Relaxed surfaces of GdHg7S8Zn7LiSe8 (Cm)

Miller indices refer to the conventional cell with roughly a = 14.1 Å, b = 8.2 Å, c = 14.2 Å, beta = 109.4°. A slab's termination, or an adsorbate's site, needn't be the most stable one. Unless it was free, the lattice is the bulk crystal's, which may come from another functional.

A (31-1) slab (3 Gd, 21 Hg, 3 Li, 24 S, 24 Se and 21 Zn atoms, net moment 21 μB), relaxed in r2SCAN+rVV10 with the first 32 atoms held:
96
Lattice="14.1403 0 0 4.6866 13.4286 0 0 0 25.7756" pbc="T T F"
S 8.284 1.02 11.77
Zn 8.247 3.363 11.849
Hg 8.184 13.279 11.808
S 1.192 1.039 11.922
Zn 1.178 3.377 11.907
Se 5.88 4.097 11.889
Se 12.947 4.06 11.883
Hg 12.903 6.714 11.872
Hg 5.878 6.779 11.895
S 3.504 7.674 11.878
S 10.604 7.67 11.92
Zn 3.558 9.985 11.92
Se 8.244 10.727 11.907
Se 15.3 10.728 11.901
Hg 15.313 13.32 11.932
Li 10.622 9.993 11.959
Gd 7.037 0.08 13.881
S 4.582 1.012 13.905
S 11.779 0.985 13.935
Zn 11.772 3.314 13.931
Zn 4.662 3.355 13.917
Se 2.337 4.146 13.919
Se 9.41 4.053 13.924
Hg 9.414 6.707 13.884
S 7.06 7.681 13.948
S 14.116 7.667 13.913
Zn 7.024 10.01 13.893
Hg 18.769 13.272 13.859
Hg 16.506 6.825 13.978
Zn 14.118 9.978 13.985
Se 4.692 10.72 13.956
Se 11.801 10.779 14.005
S 3.451 7.574 7.393
S 8.087 1.143 7.498
S 10.556 7.757 7.613
Se 15.3 10.653 7.697
S 1.15 1.079 7.75
Se 5.848 3.968 7.781
Se 12.924 4.018 7.796
Se 8.21 10.694 7.795
Hg 14.523 12.972 7.844
Li 3.509 9.851 7.935
Hg 5.472 6.479 8.158
Hg 12.598 6.519 8.276
Hg 7.883 13.151 8.313
Zn 7.992 3.197 8.438
Zn 10.384 9.861 8.423
Zn 15.077 3.24 8.46
Hg 7.001 0.026 9.492
Hg 16.582 7.111 9.557
Zn 14.171 10.055 9.723
Gd 14.001 0.075 9.816
S 11.549 0.958 9.76
Zn 11.778 3.263 9.826
Zn 4.685 3.367 9.824
Hg 9.475 6.955 9.76
S 7.037 7.665 9.812
S 4.696 1.038 9.893
Se 9.496 4.228 9.937
S 14.137 7.73 9.885
Zn 7.069 9.99 9.872
Se 4.739 10.76 9.905
Se 2.405 4.288 9.988
Se 11.86 10.903 9.953
S 1.208 1.015 15.757
Zn 15.306 3.345 15.874
Se 5.88 4.123 15.936
Se 12.987 4.202 15.868
Se 8.315 10.767 15.88
Zn 8.25 3.295 15.994
S 10.553 7.664 15.999
Zn 10.667 9.969 16.035
Se 15.339 10.739 16.01
Hg 8.243 13.366 16.038
S 8.287 0.94 16.068
Hg 5.843 6.882 16.068
Hg 12.976 6.91 16.06
S 3.462 7.687 16.118
Hg 15.494 13.33 16.08
Li 3.665 10.144 16.291
Zn 4.348 3.036 17.407
Zn 11.474 3.179 17.409
Zn 13.794 9.774 17.533
Hg 16.047 6.447 17.589
Hg 8.964 6.519 17.596
Zn 6.853 9.915 17.595
Hg 11.347 13.116 17.61
S 12.019 1.076 18.069
Se 2.163 3.828 18.067
Se 9.346 4.011 18.057
Gd 0.455 0.607 18.171
S 4.533 0.92 18.193
S 6.93 7.757 18.241
Se 11.651 10.647 18.183
Se 5.069 11.343 18.204
S 13.968 7.628 18.289

A (010) slab (3 Gd, 21 Hg, 3 Li, 24 S, 24 Se and 21 Zn atoms, net moment 21 μB), relaxed in r2SCAN+rVV10 with the first 48 atoms held:
96
Lattice="14.131 0 0 -4.7642 13.4285 0 0 0 27.819" pbc="T T F"
Zn 5.829 3.436 11.843
Hg 8.257 6.707 11.84
Zn -3.538 10.059 11.84
S -3.495 12.402 11.773
Hg 3.625 0.143 11.879
Hg 10.69 0.143 11.857
Se 3.501 2.694 11.877
Se 10.566 2.694 11.859
Zn 12.894 3.436 11.894
S -1.18 5.747 11.863
S 5.886 5.747 11.873
Hg 1.191 6.707 11.896
Se 1.151 9.361 11.868
Se 8.217 9.361 11.868
Zn 3.528 10.059 11.896
S 3.57 12.402 11.963
Hg 7.021 0.101 13.91
Se -0.094 2.635 13.91
Se 7.045 2.694 13.91
Li 2.265 3.428 13.91
Zn 9.454 3.404 13.91
S 9.381 5.734 13.91
S 2.302 5.752 13.91
Hg 4.633 6.59 13.91
Hg 11.747 6.643 13.91
Se -2.388 9.324 13.91
Se 4.689 9.268 13.91
Zn 7.01 10.044 13.91
Zn -0.038 10.1 13.91
S -0.051 12.429 13.91
S 6.982 12.383 13.91
Gd -4.704 13.334 13.91
Hg 3.625 0.143 15.94
Se 3.501 2.694 15.942
Zn 12.894 3.436 15.925
S 5.886 5.747 15.946
Hg 1.191 6.707 15.923
Zn 3.528 10.059 15.923
S 3.57 12.402 15.856
Hg 10.69 0.143 15.962
Se 10.566 2.694 15.96
Zn 5.829 3.436 15.977
S -1.18 5.747 15.956
Hg 8.257 6.707 15.979
Se 1.151 9.361 15.951
Se 8.217 9.361 15.951
Zn -3.538 10.059 15.979
S -3.495 12.402 16.046
Se 10.52 2.918 7.522
S -1.531 5.744 7.659
Se 1.024 9.652 7.817
S 3.295 12.373 7.757
Hg 9.746 0.653 7.973
Hg 0.153 7.345 7.987
Zn 12.564 3.646 8.402
Zn 3.209 10.234 8.518
S 2.05 5.7 9.482
S 9.061 5.968 9.644
S 6.8 12.428 9.577
Li 9.199 3.626 9.709
S -0.359 12.532 9.735
Se 6.859 2.658 9.819
Se -2.466 9.382 9.807
Se -0.066 2.497 9.871
Hg 11.338 6.785 9.883
Se 4.692 9.078 9.935
Zn -0.221 10.236 9.935
Gd 2.08 13.409 9.916
Hg 8.938 13.313 10.25
Zn 2.018 3.598 10.3
Hg 4.181 6.232 10.324
Zn 6.692 10.321 10.336
Zn 2.018 3.598 17.519
Hg 4.181 6.232 17.495
Zn 6.692 10.321 17.483
Hg 8.938 13.313 17.57
Se -0.066 2.497 17.948
Hg 11.338 6.785 17.936
Se 4.692 9.078 17.884
Zn -0.221 10.236 17.884
Gd 2.08 13.409 17.903
Se 6.859 2.658 18
Se -2.466 9.382 18.012
Li 9.199 3.626 18.11
S -0.359 12.532 18.084
S 9.061 5.968 18.175
S 6.8 12.428 18.242
S 2.05 5.7 18.337
Zn 3.209 10.234 19.301
Zn 12.564 3.646 19.417
Hg 9.746 0.653 19.846
Hg 0.153 7.345 19.832
Se 1.024 9.652 20.002
S 3.295 12.373 20.062
S -1.531 5.744 20.16
Se 10.52 2.918 20.297

A (31-1) slab (3 Gd, 21 Hg, 3 Li, 24 S, 24 Se and 21 Zn atoms, net moment 21 μB), relaxed in r2SCAN+rVV10 with the first 32 atoms held:
96
Lattice="14.1403 0 0 4.6866 13.4286 0 0 0 25.7211" pbc="T T F"
Gd 14.11 0.094 11.793
S 4.712 0.999 11.846
S 11.656 1.027 11.817
Zn 4.705 3.328 11.842
Zn 11.735 3.37 11.828
Se 2.343 4.067 11.835
Se 9.411 4.161 11.831
Hg 2.347 6.722 11.796
S 7.049 7.681 11.825
Zn 14.097 10.025 11.804
Hg 11.701 13.286 11.77
Hg 9.439 6.839 11.889
S 14.133 7.695 11.859
Zn 7.051 9.992 11.897
Se 11.765 10.734 11.867
Se 4.734 10.794 11.917
S 8.284 1.02 13.762
Zn 8.247 3.363 13.84
Hg 8.184 13.279 13.799
S 1.192 1.039 13.914
Zn 1.178 3.377 13.898
Se 5.88 4.097 13.881
Se 12.947 4.06 13.875
Hg 12.903 6.714 13.864
Hg 5.878 6.779 13.887
S 3.504 7.674 13.869
S 10.604 7.67 13.911
Zn 3.558 9.985 13.912
Se 8.244 10.727 13.899
Se 15.3 10.728 13.893
Hg 15.313 13.32 13.923
Li 10.622 9.993 13.951
Se 4.773 10.698 7.419
S 6.982 7.723 7.52
S 14.016 7.689 7.508
Gd 7.297 0.28 7.619
S 11.547 1.006 7.587
S 4.848 1.045 7.68
Se 2.275 3.998 7.66
Se 9.321 4.006 7.715
Se 11.809 10.991 7.778
Hg 18.24 13.04 7.916
Hg 16.128 6.51 8.192
Hg 9.033 6.555 8.211
Zn 6.824 9.876 8.233
Zn 4.398 3.191 8.342
Zn 13.852 9.793 8.287
Zn 11.453 3.128 8.375
S 1.152 0.952 9.582
Hg 5.832 6.942 9.662
Hg 13.027 6.883 9.712
S 10.609 7.745 9.749
Li 3.676 10.06 9.66
Hg 15.255 13.337 9.724
Hg 3.569 0.044 9.758
Zn 1.227 3.291 9.752
Zn 8.24 3.427 9.831
S 3.467 7.722 9.761
Zn 10.653 10.081 9.791
Se 15.372 10.765 9.841
S 8.232 1.072 9.862
Se 5.905 4.217 9.877
Se 13.001 4.153 9.856
Se 8.286 10.831 9.865
Se 9.494 4.201 15.785
Se 2.399 4.284 15.804
Gd 7.025 0.115 15.943
S 4.558 0.997 15.896
S 11.78 0.995 15.899
Zn 4.663 3.335 15.93
S 14.18 7.679 15.872
Zn 7.009 10.014 15.914
Se 4.682 10.764 15.936
Se 11.89 10.805 15.935
Zn 11.8 3.316 15.959
Hg 9.414 6.914 16.039
S 6.999 7.674 15.977
Zn 14.233 9.98 16.095
Hg 4.657 13.34 16.115
Hg 2.514 7.115 16.195
Zn 8.017 3.191 17.332
Zn 15.063 3.172 17.288
Zn 10.347 9.781 17.411
Hg 12.621 6.527 17.476
Hg 15.035 13.062 17.514
Hg 7.695 13.1 17.591
Hg 5.457 6.431 17.653
Li 17.543 9.884 17.909
S 8.278 1.059 18.026
Se 5.864 3.925 17.977
Se 12.931 4.02 17.981
Se 8.192 10.659 17.991
S 1.072 1.065 18.1
S 10.537 7.674 18.184
Se 15.19 10.667 18.171
S 3.458 7.578 18.386
